Relaxed structures from a DFT study of gaseous Hf(NMe2)2(OH)2; name: bis(dimethylamido)dihydroxohafnium

They can include metastable forms and fragments. An ion may have rearranged or come apart. Learned potentials proposed many of the starting structures.

The neutral form of Hf(NMe2)2(OH)2 (4 C, 14 H, 1 Hf, 2 N and 2 O atoms, singlet), relaxed in ωB97X-D3(BJ):
23
pbc="F F F"
Hf -0.667 0.932 0.245
C -2.337 -1.296 -1.21
N -1.085 -0.584 -1.06
C -0.061 -1.046 -1.978
H -2.763 -1.176 -2.227
H -2.213 -2.383 -1.034
H -3.08 -0.923 -0.488
H 0.165 -2.122 -1.834
H 0.88 -0.492 -1.821
H -0.358 -0.909 -3.036
C 2.305 1.368 1.193
N 1.166 0.489 1.027
C 1.414 -0.856 1.51
H 3.194 0.992 0.648
H 2.073 2.372 0.806
H 2.594 1.473 2.258
H 0.528 -1.495 1.352
H 1.649 -0.874 2.592
H 2.26 -1.335 0.978
O -2.105 0.891 1.558
H -2.528 0.962 2.411
O -0.454 2.668 -0.614
H -0.577 3.344 -1.276

The cation of Hf(NMe2)2(OH)2 (4 C, 14 H, 1 Hf, 2 N and 2 O atoms, charge +1, doublet), relaxed in ωB97X-D3(BJ):
23
pbc="F F F"
Hf 0.603 0.225 1.278
C -0.427 -2.403 -0.206
N 0.595 -1.383 -0.189
C 1.517 -1.409 -1.301
H 0.042 -3.403 -0.21
H -1.084 -2.313 0.669
H -1.026 -2.317 -1.131
H 2.258 -0.603 -1.215
H 0.962 -1.304 -2.25
H 2.039 -2.383 -1.331
C -2.063 1.273 0.196
N -0.608 1.326 0.108
C -0.124 2.273 -0.89
H -2.38 0.558 0.971
H -2.502 0.962 -0.768
H -2.478 2.263 0.453
H 0.977 2.289 -0.908
H -0.487 2 -1.896
H -0.478 3.294 -0.667
O 2.385 0.927 1.279
H 3.247 1.269 1.521
O -0.339 -0.451 2.802
H -0.626 -0.689 3.685
